Relaxed structures from a DFT study of these cases:
- an O vacancy near the interface of amorphous Al2O3 on amorphous InGaZn4O7
- an O vacancy with added F near the interface of amorphous Al2O3 on amorphous InGaZn4O7

They can include metastable forms and reference structures, such as a clean host or a free molecule. Learned potentials proposed many of the starting structures, and made any amorphous part.

A periodic cell (Al52FGa11In11O154Zn44, charge +1), relaxed in r2SCAN:
273
Lattice="11 0 0 0 11 0 0 0 25.5228" pbc="T T T"
O 2.169 0.298 0.008
Al 3.61 1.331 0.039
Zn 3.553 4.371 0.041
Zn 0.55 1.321 0.182
O 5.503 3.874 0.166
O 8.561 7.739 0.178
Zn 2.279 6.919 0.338
Al 10.679 4.571 0.363
Zn 10.522 7.887 0.449
Zn 5.087 8.616 0.377
Ga 6.651 0.485 0.49
O 7.003 9.715 0.581
In 7.559 5.812 0.659
O 3.202 8.809 0.787
Zn 8.611 2.304 1.41
O 2.994 5.578 1.454
O 6.004 7.186 1.45
O 3.937 1.857 1.699
O 10.422 1.562 1.828
O 6.867 1.351 2.101
O 7.747 3.976 2.068
O 0.858 7.591 2.131
In 7.747 8.447 2.12
In 5.682 3.181 2.235
O 10.846 4.468 2.163
Zn 4.459 6.494 2.399
Zn 1.357 5.702 2.592
O 8.686 6.599 2.582
Zn 2.369 8.874 2.608
Zn 10.703 10.89 2.75
Ga 3.044 0.942 3.045
O 9.534 9.369 2.951
O 1.66 10.658 3.045
Zn 0.334 2.764 3.172
O 4.858 4.856 3.366
In 8.948 4.811 3.633
Zn 10.468 7.685 3.553
O 3.786 7.884 3.638
O 6.949 9.582 3.663
Zn 6.274 0.551 3.784
O 2.155 2.406 3.833
O 4.365 10.926 3.816
O 5.424 2.438 4.294
Zn 5.276 8.895 4.436
O 1.969 5.452 4.471
Ga 8.658 10.05 4.591
O 10.204 3.352 4.731
In 3.427 3.823 4.697
O 10.289 0.184 4.776
Zn 5.775 5.705 4.842
O 0.905 8.378 4.904
O 9.926 6.296 5.054
Zn 2.589 7.313 5.094
Zn 1.052 10.336 5.096
O 7.671 0.49 5.347
O 7.566 4.938 5.28
O 6.364 7.33 5.597
Zn 4.28 0.441 5.697
In 0.377 4.834 5.756
O 8.904 8.666 5.775
Zn 9.459 1.623 5.888
Ga 8.15 6.865 5.932
In 6.484 3.085 5.981
O 2.418 0.203 6.198
O 4.788 4.491 6.152
O 5.118 9.724 6.188
O 1.855 3.569 6.645
In 10.716 7.982 6.648
O 3.287 7.709 6.854
Zn 6.684 10.731 6.886
O 5.425 1.436 6.994
Zn 1.512 1.647 6.992
O 8.163 2.571 7.126
Zn 5.36 8.138 7.267
O 0.584 6.166 7.423
Zn 2.755 9.566 7.435
O 10.688 1.515 7.575
O 0.767 9.442 7.612
O 8.829 6.968 7.732
Zn 4.676 5.108 7.952
Zn 2.306 6.819 8.236
Zn 4.231 1.123 8.516
Ga 1.964 3.834 8.51
O 5.634 6.707 8.537
O 6.764 9.616 8.461
Zn 7.028 2.167 8.641
Zn 9.736 2.904 8.571
Zn 0.049 10.882 8.66
O 2.612 2.146 8.91
O 5.92 3.896 8.87
Zn 10.2 5.764 8.905
O 3.848 10.263 8.894
O 3.089 5.145 9.094
Zn 7.203 5.581 9.084
In 8.384 8.529 9.194
O 8.752 4.5 9.312
O 0.369 4.017 9.383
O 9.516 10.197 9.717
O 5.681 1.407 9.879
O 2.403 7.676 9.913
O 8.563 2.066 10.056
Zn 5.705 10.3 10.128
O 10.389 7.186 10.223
O 1.199 0.022 10.258
Zn 5.512 7.347 10.385
Ga 5.378 3.139 10.52
O 7.512 7.11 10.462
In 2.841 9.616 10.676
Ga 8.558 0.417 10.867
In 2.224 1.724 11.004
Ga 1.018 7.311 11.047
Ga 8.458 3.678 11.118
Zn 3.366 5.327 11.151
O 4.768 8.879 11.251
Zn 0.418 4.41 11.352
Zn 10.81 10.058 11.416
O 7.189 10.383 11.384
O 3.807 3.363 11.466
O 6.694 4.004 11.462
O 3.541 0.311 11.787
O 9.623 4.954 11.832
Zn 8.979 6.963 11.764
O 4.928 6.174 11.923
O 1.643 5.819 12.039
O 1.183 8.852 12.027
O 9.804 0.477 12.201
O 0.785 2.698 12.15
O 9.408 8.668 12.637
Zn 6.485 5.413 12.794
O 8.477 2.635 12.886
Zn 4.724 7.867 12.984
Zn 7.745 9.569 13.043
Ga 10.238 2.023 13.154
Al 4.154 0.517 13.39
F 5.79 1.355 13.357
Zn 4.285 3.465 13.598
O 8.024 6.257 13.635
Zn 0.005 8.609 13.693
Zn 9.697 5.303 13.799
O 2.996 7.553 13.857
Al 1.986 6.103 14.04
O 3.338 1.832 14.079
O 6.311 8.301 14.109
Ga 7.206 2.535 14.176
Zn 1.629 2.694 14.166
O 2.726 4.474 14.187
O 0.203 6.692 14.229
O 6.123 4.05 14.269
O 4.215 10.007 14.345
O 0.301 1.236 14.383
O 10.515 3.711 14.384
O 7.25 10.556 14.65
O 1.241 9.623 14.826
Al 2.855 8.922 14.947
Al 7.558 7.329 15.003
Al 5.78 9.757 15.275
Al 0.389 0.001 15.553
O 7.827 1.868 15.771
O 9.03 7.847 15.861
Al 8.145 0.159 15.994
Al 5.86 4.738 16.047
O 4.349 5.713 15.98
O 1.816 6.007 15.97
O 9.745 10.435 15.97
Al 10.776 3.777 16.108
Al 3.026 4.402 16.107
Al 0.185 6.714 16.064
O 1.522 3.246 16.221
O 4.608 3.262 16.172
O 6.844 6.333 16.245
O 5.337 0.159 16.554
O 10.087 5.416 16.559
O 3.185 8.414 16.587
O 6.327 8.866 16.707
O 7.399 4.119 16.918
O 0.96 0.529 17.045
Al 9.743 8.974 16.982
Al 4.86 1.796 17.102
O 0.338 8.193 17.071
O 9.878 2.846 17.229
Al 3.498 6.478 17.395
Al 1.64 2.002 17.52
Al 7.981 2.532 17.537
Al 8.497 5.385 17.489
O 7.739 10.977 17.73
Al 6.402 7.445 17.815
Al 1.931 8.652 17.837
O 3.305 1.537 17.936
O 3.06 4.719 17.903
Al 6.072 10.231 17.984
O 6.192 2.321 18.214
O 5.012 6.53 18.433
O 7.769 6.593 18.577
O 2.419 7.188 18.624
O 9.491 9.421 18.682
O 2.222 10.033 18.848
O 1.101 2.94 18.908
O 9.144 4.553 19.047
O 8.804 1.883 19.085
Al 10.207 3.07 19.088
O 5.974 8.806 19.09
Al 8.943 0.123 19.249
O 5.088 0.124 19.328
Al 3.329 0.347 19.253
Al 2.511 4.182 19.466
Al 5.742 3.081 19.724
O 3.939 3.096 20.099
O 6.453 4.676 20.055
O 1.133 5.283 20.065
Al 8.189 5.6 20.138
Al 5.189 5.914 20.081
Al 10.008 8.481 20.069
O 0.734 8.398 20.154
O 10.677 0.241 20.272
Al 2.022 6.95 20.335
Al 1.184 10.134 20.429
O 9.353 6.962 20.466
O 3.564 5.567 20.636
Al 5.033 8.63 20.58
O 7.753 10.796 20.562
O 2.446 0.42 20.798
Al 6.1 0.33 20.861
O 10.531 3.027 20.932
O 3.303 8.326 20.985
O 5.898 2.053 21.156
O 5.846 7.141 21.196
Al 0.572 4.356 21.424
O 9.516 9.165 21.648
Al 10.737 1.427 21.667
O 5.293 9.974 21.669
Al 4.245 2.619 21.847
O 8.37 5.524 22.024
O 2.184 3.749 22.056
O 1.825 6.622 22.146
Al 9.024 7.274 22.189
Al 8.404 10.47 22.23
O 0.953 10.048 22.373
O 9.229 1.119 22.521
Al 3.28 5.324 22.511
Al 2.344 0.307 22.589
O 3.953 1.138 22.786
O 4.707 4.072 22.817
Al 2.965 8.059 22.754
O 1.053 1.603 22.948
O 6.835 0.305 23.012
O 10.79 4.79 22.976
O 7.63 7.915 23.011
Al 5.967 7.204 23.086
O 4.202 6.817 23.172
Al 8.954 4.565 23.346
O 10.426 7.472 23.288
O 7.547 3.368 23.406
Al 10.612 9.29 23.381
Al 5.065 10.554 23.392
Al 7.896 1.649 23.548
O 3.254 9.833 23.503
Al 0.809 6.341 23.665
Al 1.63 3.254 23.777
O 8.964 9.932 23.899
Al 6.033 4.204 23.997
O 2.276 5.084 24.104
O 5.754 8.851 24.101
O 6.526 5.867 24.221
O 1.927 7.852 24.232
Al 7.7 8.871 24.554
O 3.005 2.719 24.762
Al 2.114 9.551 25.019
O 5.043 0.397 25.093
O 0.39 3.154 25.123
O 9.072 4.722 25.136
O 0.29 9.522 25.103
O 8.029 1.464 25.275
O 0.348 6.135 25.449

A periodic cell (Al52FGa11In11O154Zn44, charge +1), relaxed in r2SCAN:
273
Lattice="11 0 0 0 11 0 0 0 25.5228" pbc="T T T"
O 2.182 0.326 0.011
Zn 3.575 4.401 0.048
Al 3.622 1.358 0.052
Zn 0.546 1.321 0.199
O 5.527 3.905 0.174
O 8.554 7.749 0.178
Al 10.679 4.578 0.357
Zn 2.248 6.967 0.377
Zn 10.512 7.903 0.422
Zn 5.086 8.64 0.391
Ga 6.648 0.502 0.514
O 7.003 9.732 0.594
In 7.55 5.812 0.663
O 3.207 8.839 0.797
Zn 8.619 2.31 1.421
O 2.989 5.597 1.443
O 6.012 7.195 1.439
O 3.953 1.88 1.71
O 10.417 1.547 1.834
O 6.879 1.366 2.125
O 7.75 3.984 2.064
O 10.842 4.467 2.149
O 0.87 7.595 2.074
In 7.742 8.447 2.13
In 5.696 3.186 2.274
Zn 4.462 6.507 2.378
Zn 1.35 5.693 2.574
O 8.71 6.603 2.582
Zn 2.35 8.885 2.629
Zn 10.7 10.887 2.802
Ga 3.042 0.939 3.037
O 9.529 9.351 2.98
O 1.661 10.669 3.042
Zn 0.332 2.766 3.158
O 4.866 4.865 3.328
Zn 10.467 7.649 3.489
In 8.938 4.804 3.634
O 3.787 7.89 3.615
O 6.948 9.559 3.68
Zn 6.326 0.592 3.831
O 2.153 2.414 3.805
O 4.409 10.957 3.781
O 5.456 2.482 4.392
O 1.939 5.44 4.441
Zn 5.232 8.959 4.426
Ga 8.652 9.986 4.635
O 10.189 3.348 4.702
In 3.424 3.829 4.657
O 10.281 0.142 4.804
Zn 5.728 5.752 4.829
O 0.928 8.352 4.803
O 9.942 6.299 5.055
Zn 2.604 7.268 5.057
Zn 1.042 10.306 5.175
O 7.55 4.995 5.264
O 7.664 0.42 5.362
Zn 4.314 0.571 5.637
O 6.353 7.375 5.575
In 0.365 4.805 5.741
Zn 9.429 1.577 5.887
Ga 8.124 6.828 5.918
O 8.907 8.63 5.878
O 2.464 0.257 6.131
O 4.65 4.642 6.097
In 6.443 3.239 6.169
O 4.982 9.747 6.2
O 1.829 3.572 6.641
In 10.784 7.93 6.555
O 3.263 7.676 6.816
Zn 6.607 10.761 6.872
O 5.415 1.445 7.023
Zn 1.511 1.64 6.958
O 8.214 2.493 7.121
Zn 5.341 8.112 7.22
Zn 2.901 9.597 7.313
O 0.56 6.14 7.435
O 0.829 9.476 7.4
O 10.706 1.484 7.56
O 8.687 6.784 7.745
Zn 4.677 5.1 7.973
O 6.231 3.993 8.248
Zn 2.343 6.769 8.208
O 6.696 9.578 8.388
Zn 4.231 1.144 8.518
Zn 9.71 2.848 8.539
Ga 1.98 3.811 8.495
O 5.577 6.735 8.541
Zn 0.032 10.806 8.529
Zn 7.02 2.281 8.727
O 2.565 2.085 8.835
Zn 7.288 5.562 8.869
Zn 10.223 5.698 8.92
O 3.84 10.276 8.91
O 3.111 5.091 9.124
In 8.271 8.442 9.061
O 0.411 3.953 9.423
O 8.804 4.426 9.401
O 9.483 10.059 9.572
O 5.694 1.35 9.882
O 2.381 7.645 9.865
Zn 5.67 10.18 10.048
O 8.564 1.983 10.06
O 1.101 10.924 10.165
O 10.441 7.093 10.255
O 7.497 7.039 10.403
Zn 5.483 7.263 10.391
In 2.792 9.562 10.627
Ga 8.539 0.282 10.727
In 2.076 1.66 10.873
Ga 8.446 3.622 11.141
Ga 1.087 7.188 11.053
Ga 5.379 2.542 11.21
Zn 3.453 5.087 11.199
O 4.726 8.834 11.241
Zn 10.733 9.784 11.216
Zn 0.387 4.389 11.35
O 7.183 10.262 11.296
O 3.678 3.145 11.434
O 6.62 3.871 11.403
Zn 8.943 6.95 11.689
O 3.251 0.239 11.832
O 9.612 4.927 11.893
O 4.912 6.116 11.953
O 1.167 8.756 12.003
O 9.8 0.245 12.075
O 1.7 5.721 12.077
O 0.744 2.656 12.184
O 9.386 8.606 12.643
F 5.518 1.343 12.813
O 8.546 2.54 12.834
Zn 6.462 5.329 12.77
Ga 10.231 1.764 12.927
Zn 4.741 7.855 12.978
Zn 7.742 9.599 13.031
Al 4.023 0.456 13.341
O 7.955 6.287 13.599
Zn 0.011 8.62 13.661
Zn 9.738 5.525 13.759
O 3.002 7.561 13.858
Al 2.061 6.073 14.015
Zn 1.692 2.655 14.112
O 6.306 8.35 14.111
Zn 4.513 3.266 14.167
O 2.787 4.412 14.216
O 3.357 1.725 14.26
O 0.255 6.675 14.262
O 4.21 9.999 14.333
O 0.154 1.42 14.437
O 6.369 4.085 14.394
Ga 8.035 3.151 14.531
O 7.22 10.634 14.621
O 9.767 3.884 14.741
O 1.235 9.712 14.748
Al 2.838 8.948 14.927
Al 7.551 7.361 14.981
Al 5.781 9.795 15.264
Al 0.354 0.067 15.511
O 9.046 7.862 15.829
O 7.909 1.923 15.889
O 9.725 10.469 15.943
Al 8.116 0.207 15.987
O 4.37 5.719 15.994
O 1.88 6.038 15.967
Al 2.983 4.467 16.13
Al 5.936 4.833 16.106
Al 0.261 6.753 16.106
O 1.435 3.317 16.183
O 4.638 3.297 16.178
Al 10.7 3.855 16.227
O 6.826 6.419 16.257
O 5.343 0.195 16.56
O 3.177 8.457 16.572
O 6.349 8.921 16.71
O 10.219 5.516 16.791
O 0.974 0.58 16.984
O 7.495 4.192 16.961
O 0.371 8.273 17.034
Al 9.744 9.005 16.954
Al 4.875 1.816 17.121
O 9.9 2.886 17.367
Al 3.516 6.515 17.399
Al 1.62 2.054 17.503
Al 7.999 2.554 17.625
Al 8.603 5.413 17.629
O 7.739 0.016 17.746
Al 6.421 7.486 17.816
Al 1.948 8.706 17.841
O 3.297 1.595 17.919
O 3.056 4.739 17.913
Al 6.075 10.267 17.99
O 6.192 2.397 18.222
O 5.028 6.552 18.429
O 7.773 6.625 18.613
O 2.424 7.224 18.616
O 9.493 9.435 18.668
O 2.228 10.092 18.843
O 1.119 2.957 18.929
O 5.951 8.84 19.087
O 8.781 1.904 19.173
Al 10.212 3.078 19.179
O 9.147 4.571 19.171
Al 8.935 0.137 19.265
O 5.092 0.184 19.325
Al 3.329 0.414 19.257
Al 2.515 4.198 19.484
Al 5.744 3.114 19.755
O 3.942 3.112 20.11
O 6.448 4.71 20.084
O 1.136 5.303 20.073
Al 5.187 5.95 20.087
O 0.74 8.431 20.135
Al 10.011 8.51 20.072
Al 8.166 5.642 20.209
O 10.682 0.264 20.27
Al 2.023 6.975 20.334
Al 1.193 10.165 20.429
O 9.354 6.997 20.492
O 3.564 5.59 20.633
Al 5.026 8.661 20.586
O 7.745 10.789 20.573
O 2.45 0.456 20.806
Al 6.102 0.358 20.878
O 10.565 3.031 20.982
O 3.297 8.349 20.985
O 5.903 2.08 21.174
O 5.851 7.175 21.194
Al 0.588 4.383 21.446
Al 10.753 1.422 21.699
O 9.533 9.198 21.657
O 5.279 10.005 21.67
Al 4.24 2.643 21.865
O 2.199 3.764 22.061
O 8.361 5.572 22.063
O 1.825 6.645 22.147
Al 9.034 7.317 22.213
Al 8.398 10.479 22.245
O 0.954 10.082 22.366
O 9.231 1.126 22.531
Al 3.286 5.347 22.52
Al 2.355 0.328 22.6
O 3.961 1.159 22.796
O 4.715 4.099 22.819
Al 2.964 8.081 22.762
O 6.835 0.323 23.01
O 1.07 1.617 22.969
O 10.787 4.826 22.979
O 7.626 7.966 23.005
Al 5.971 7.234 23.092
O 4.206 6.842 23.164
O 10.436 7.508 23.304
O 7.554 3.386 23.401
Al 8.958 4.586 23.357
Al 10.621 9.326 23.389
Al 5.067 10.575 23.403
O 3.254 9.854 23.505
Al 7.897 1.665 23.556
Al 0.818 6.363 23.674
Al 1.648 3.268 23.794
O 8.966 9.953 23.914
Al 6.042 4.228 24.001
O 2.28 5.101 24.101
O 5.75 8.875 24.108
O 6.53 5.894 24.213
O 1.933 7.873 24.241
Al 7.698 8.896 24.569
O 3.031 2.748 24.768
Al 2.124 9.577 25.032
O 5.049 0.417 25.101
O 0.396 3.16 25.123
O 9.069 4.73 25.14
O 0.299 9.556 25.102
O 8.017 1.482 25.283
O 0.339 6.143 25.439

A periodic cell (Al52FGa11In11O154Zn44, charge +1), relaxed in HSE06:
273
Lattice="11 0 0 0 11 0 0 0 25.5228" pbc="T T T"
Al 3.618 1.343 0.012
Zn 3.568 4.397 0.022
Zn 0.553 1.338 0.151
O 5.517 3.897 0.154
O 8.557 7.754 0.163
Al 10.692 4.59 0.342
Zn 2.25 6.966 0.354
Zn 10.517 7.904 0.405
Zn 5.09 8.626 0.361
Ga 6.657 0.495 0.46
O 7.005 9.726 0.564
In 7.569 5.829 0.651
O 3.202 8.832 0.764
Zn 8.614 2.306 1.389
O 3.002 5.602 1.425
O 6.008 7.195 1.431
O 3.944 1.858 1.672
O 10.429 1.563 1.802
O 6.869 1.358 2.068
O 7.748 3.981 2.05
O 10.859 4.48 2.134
O 0.869 7.594 2.102
In 7.745 8.451 2.096
In 5.69 3.184 2.214
Zn 4.466 6.494 2.385
Zn 1.373 5.701 2.57
O 8.664 6.596 2.553
Zn 2.369 8.894 2.591
Zn 10.701 10.894 2.744
O 9.521 9.368 2.923
Ga 3.04 0.951 3.016
O 1.658 10.671 3.027
Zn 0.333 2.777 3.143
O 4.85 4.851 3.354
Zn 10.463 7.69 3.518
In 8.936 4.815 3.608
O 3.778 7.883 3.615
O 6.943 9.571 3.636
Zn 6.272 0.55 3.747
O 2.17 2.428 3.794
O 4.365 10.946 3.783
O 5.454 2.447 4.253
Zn 5.275 8.883 4.415
O 1.967 5.442 4.455
Ga 8.644 10.03 4.572
O 10.189 3.36 4.691
In 3.423 3.832 4.672
O 10.26 0.167 4.752
Zn 5.766 5.671 4.852
O 0.883 8.351 4.87
O 9.92 6.276 5.017
Zn 2.576 7.314 5.066
Zn 1.004 10.306 5.12
O 7.657 0.463 5.333
O 7.567 4.935 5.257
O 6.347 7.311 5.588
Zn 4.235 0.414 5.665
In 0.366 4.825 5.717
O 8.891 8.628 5.731
Zn 9.426 1.611 5.871
Ga 8.132 6.836 5.902
In 6.467 3.053 5.951
O 4.78 4.445 6.149
O 2.385 0.202 6.167
O 5.058 9.695 6.158
O 1.813 3.572 6.62
In 10.692 7.934 6.607
O 3.251 7.691 6.837
Zn 6.615 10.712 6.839
O 5.392 1.42 6.956
Zn 1.483 1.645 6.974
O 8.118 2.571 7.111
Zn 5.312 8.091 7.24
O 0.539 6.13 7.401
Zn 2.728 9.555 7.407
O 10.642 1.505 7.537
O 0.724 9.443 7.486
O 8.831 6.954 7.694
Zn 4.665 5.038 7.975
Zn 2.284 6.772 8.209
O 6.67 9.579 8.406
Zn 4.215 1.107 8.487
Ga 1.942 3.818 8.484
O 5.609 6.66 8.534
Zn 7.007 2.175 8.644
Zn 9.715 2.871 8.587
Zn 10.988 10.84 8.57
O 2.546 2.092 8.802
O 5.889 3.845 8.94
Zn 10.159 5.745 8.898
O 3.784 10.261 8.886
O 3.054 5.121 9.066
In 8.245 8.471 9.095
Zn 7.135 5.479 9.183
O 0.361 3.963 9.393
O 8.744 4.455 9.373
O 9.447 10.089 9.593
O 5.669 1.334 9.856
O 2.356 7.675 9.862
O 8.547 2.006 10.059
Zn 5.658 10.258 10.115
O 1.103 10.97 10.179
O 10.424 7.097 10.266
O 7.476 7.076 10.426
Zn 5.44 7.301 10.38
Ga 5.367 3.022 10.594
In 2.773 9.587 10.639
Ga 8.521 0.316 10.763
In 2.149 1.677 10.879
Ga 1.065 7.217 11.053
Ga 8.451 3.618 11.184
O 4.706 8.86 11.224
Zn 10.723 9.807 11.231
O 3.688 3.228 11.271
Zn 0.379 4.39 11.338
Zn 3.393 5.157 11.253
O 7.203 10.248 11.31
O 6.676 3.947 11.502
Zn 8.936 6.967 11.714
O 3.284 0.244 11.829
O 9.615 4.936 11.893
O 4.908 6.152 11.946
O 1.163 8.779 12.001
O 9.797 0.263 12.08
O 1.664 5.749 12.075
O 0.771 2.658 12.153
O 9.412 8.62 12.652
O 8.604 2.545 12.843
Zn 6.44 5.364 12.838
Ga 10.278 1.765 12.923
Zn 4.728 7.895 12.983
F 5.55 1.288 13.112
Zn 7.764 9.61 13.052
Al 4.048 0.461 13.352
O 7.968 6.326 13.613
Zn 0.032 8.61 13.682
Zn 9.733 5.528 13.781
O 2.993 7.57 13.868
Al 2.072 6.077 14.049
Zn 1.696 2.694 14.117
O 6.303 8.352 14.113
O 3.294 1.702 14.246
Zn 4.628 3.092 14.157
O 2.799 4.424 14.208
O 0.269 6.665 14.299
O 4.209 9.988 14.348
O 0.168 1.432 14.443
O 6.41 4.078 14.423
Ga 8.055 3.126 14.533
O 7.271 10.587 14.669
O 9.766 3.895 14.763
O 1.241 9.717 14.768
Al 2.841 8.954 14.945
Al 7.548 7.386 15.004
Al 5.789 9.8 15.266
Al 0.38 0.087 15.522
O 9.033 7.892 15.849
O 7.929 1.913 15.906
Al 8.142 0.2 16.017
O 4.399 5.702 15.999
O 1.919 6.044 15.992
O 9.76 10.487 15.976
Al 3.031 4.444 16.105
Al 5.96 4.82 16.105
Al 0.297 6.741 16.136
O 1.442 3.336 16.188
O 4.654 3.265 16.163
Al 10.709 3.863 16.237
O 6.85 6.407 16.268
O 5.359 0.193 16.566
O 3.178 8.449 16.582
O 6.32 8.901 16.712
O 10.228 5.523 16.803
O 1.004 0.603 16.988
O 7.499 4.187 16.981
O 0.381 8.263 17.048
Al 9.764 9.011 16.961
Al 4.893 1.804 17.137
O 9.911 2.898 17.375
Al 3.513 6.494 17.387
Al 1.642 2.075 17.502
Al 8.014 2.561 17.632
Al 8.604 5.413 17.631
Al 6.42 7.475 17.817
Al 1.958 8.69 17.849
O 7.747 10.985 17.759
O 3.312 1.596 17.929
O 3.082 4.714 17.901
Al 6.081 10.248 17.983
O 6.205 2.392 18.234
O 5.023 6.554 18.43
O 7.769 6.613 18.622
O 2.426 7.203 18.612
O 9.515 9.432 18.674
O 2.231 10.081 18.843
O 1.131 2.962 18.931
O 5.969 8.832 19.091
Al 3.33 0.402 19.249
O 8.801 1.889 19.161
Al 10.223 3.076 19.175
O 9.15 4.566 19.175
Al 8.943 0.124 19.262
O 5.093 0.169 19.314
Al 2.528 4.194 19.473
Al 5.747 3.113 19.759
O 3.95 3.113 20.114
O 6.449 4.706 20.089
O 1.152 5.296 20.067
Al 5.193 5.947 20.079
O 0.754 8.424 20.139
Al 10.026 8.504 20.072
Al 8.169 5.639 20.204
O 10.688 0.255 20.269
Al 2.04 6.962 20.328
Al 1.196 10.161 20.423
O 9.357 6.996 20.486
O 3.574 5.584 20.629
Al 5.039 8.652 20.579
O 7.753 10.787 20.57
O 2.453 0.447 20.797
Al 6.107 0.349 20.856
O 10.575 3.025 20.976
O 3.314 8.334 20.975
O 5.903 2.068 21.17
O 5.857 7.168 21.192
Al 0.6 4.376 21.434
Al 10.761 1.414 21.686
O 9.54 9.192 21.653
O 5.286 10.003 21.655
Al 4.243 2.637 21.86
O 2.207 3.76 22.054
O 8.372 5.571 22.057
O 1.838 6.635 22.134
Al 9.04 7.313 22.202
Al 8.408 10.479 22.234
O 0.955 10.088 22.362
O 9.239 1.124 22.518
Al 3.292 5.339 22.505
Al 2.355 0.326 22.588
Al 2.981 8.067 22.743
O 3.958 1.155 22.79
O 4.719 4.088 22.819
O 6.843 0.317 23.001
O 1.071 1.618 22.957
O 10.798 4.822 22.965
O 7.634 7.954 22.997
Al 5.979 7.225 23.079
O 4.216 6.828 23.157
O 10.443 7.5 23.288
O 7.567 3.391 23.395
Al 8.971 4.591 23.351
Al 10.624 9.316 23.369
Al 5.069 10.567 23.379
Al 7.9 1.667 23.526
O 3.26 9.844 23.48
Al 0.827 6.36 23.653
Al 1.647 3.275 23.774
O 8.973 9.946 23.898
Al 6.051 4.228 23.99
O 2.284 5.101 24.086
O 5.755 8.866 24.084
O 6.537 5.89 24.215
O 1.941 7.868 24.212
Al 7.702 8.891 24.546
O 3.015 2.741 24.758
Al 2.123 9.568 24.993
O 5.049 0.406 25.073
O 0.398 3.176 25.101
O 9.081 4.743 25.132
O 0.304 9.54 25.082
O 8.025 1.48 25.248
O 0.354 6.153 25.426
O 2.176 0.316 25.491
